Relaxed point defects in Pd2Be (I4/mmm)

Each is one defect in a periodic cell, named by the atoms that it adds and removes. Nearby atoms may have rearranged, and its site needn't be the most stable one. Unless it was free, the lattice is the bulk crystal's, which may come from another functional.

One Pd vacancy (Be17Pd33), relaxed in PBEsol:
50
Lattice="-6.8469 4.1081 -4.8524 -4.1081 -6.8469 -4.8524 -4.1081 -6.8469 4.8524" pbc="T T T"
Pd -8.229 -5.476 -6.255
Pd -10.962 -5.409 -6.253
Pd -8.284 -2.746 -6.253
Pd -8.217 -0.013 -6.255
Be -9.587 -6.842 -4.854
Be -9.588 -4.11 -4.86
Be -9.584 -1.372 -4.86
Be -6.852 -1.371 -4.854
Be -12.338 -6.85 -4.847
Be -6.851 -6.85 -4.848
Be -4.108 -6.847 -4.842
Be -6.844 -4.122 -4.847
Be -6.844 1.366 -4.848
Pd -10.955 -5.464 -3.462
Pd -8.23 -2.739 -3.462
Pd -13.699 -8.225 -3.441
Pd -10.955 -8.21 -3.443
Pd -8.216 -8.223 -3.443
Pd -5.472 -8.207 -3.441
Pd -8.212 -5.483 -3.442
Pd -5.469 -5.483 -3.441
Pd -5.484 -2.739 -3.443
Pd -8.211 0.005 -3.442
Pd -5.471 0 -3.443
Pd -5.486 2.744 -3.441
Pd -9.586 -12.33 -1.404
Pd -9.599 -9.588 -1.398
Pd -6.846 -9.573 -1.402
Pd -9.573 -6.845 -1.398
Pd -6.779 -6.84 -1.401
Pd -4.101 -4.176 -1.401
Pd -9.585 -4.102 -1.404
Pd -6.834 -4.109 -1.402
Pd -9.592 -1.369 -1.404
Pd -6.849 -1.356 -1.398
Pd -4.106 -1.382 -1.398
Pd -1.363 -1.37 -1.404
Be -8.219 -10.951 0.004
Be -8.211 -8.215 -0.002
Be -5.479 -8.214 -0.007
Be -8.219 -5.464 0.006
Be -5.475 -5.476 -0.007
Be -8.213 -2.736 0.004
Be -5.476 -2.744 -0.002
Be -2.725 -2.736 0.006
Pd -4.108 -6.847 1.34
Pd -6.853 -9.59 1.41
Pd -6.833 -6.847 1.39
Pd -6.852 -4.102 1.41
Pd -4.108 -4.122 1.39

One Be vacancy (Be16Pd34), relaxed in PBEsol:
50
Lattice="-6.8469 4.1081 -4.8524 -4.1081 -6.8469 -4.8524 -4.1081 -6.8469 4.8524" pbc="T T T"
Pd -10.956 -5.474 -6.257
Pd -8.218 -5.473 -6.259
Pd -8.22 -2.739 -6.257
Pd -8.221 -0.002 -6.259
Be -12.338 -6.858 -4.852
Be -9.585 -6.844 -4.852
Be -6.844 -6.84 -4.852
Be -9.587 -4.107 -4.852
Be -6.836 -4.121 -4.852
Be -9.587 -1.371 -4.852
Be -6.849 -1.369 -4.852
Be -6.854 1.372 -4.852
Pd -13.703 -8.229 -3.464
Pd -10.957 -8.216 -3.451
Pd -8.215 -8.216 -3.451
Pd -5.468 -8.204 -3.464
Pd -5.465 -5.487 -3.464
Pd -5.478 -2.74 -3.451
Pd -5.477 0.002 -3.451
Pd -5.49 2.748 -3.464
Pd -10.956 -5.474 -3.448
Pd -8.218 -5.473 -3.446
Pd -8.22 -2.739 -3.448
Pd -8.221 -0.002 -3.446
Pd -9.573 -12.334 -1.388
Pd -9.586 -9.587 -1.401
Pd -6.842 -9.584 -1.407
Pd -9.586 -6.845 -1.401
Pd -6.844 -6.846 -1.404
Pd -4.108 -6.847 -1.413
Pd -9.598 -4.099 -1.388
Pd -6.845 -4.113 -1.407
Pd -4.107 -4.111 -1.404
Pd -9.595 -1.382 -1.388
Pd -6.849 -1.369 -1.401
Pd -4.106 -1.369 -1.401
Pd -1.36 -1.357 -1.388
Be -8.209 -10.958 0
Be -8.214 -8.217 0
Be -5.476 -8.215 0
Be -8.227 -5.464 0
Be -5.476 -5.479 0
Be -8.219 -2.746 0
Be -5.478 -2.741 0
Be -2.726 -2.728 0
Pd -6.842 -9.584 1.407
Pd -6.844 -6.846 1.404
Pd -4.108 -6.847 1.413
Pd -6.845 -4.113 1.407
Pd -4.107 -4.111 1.404
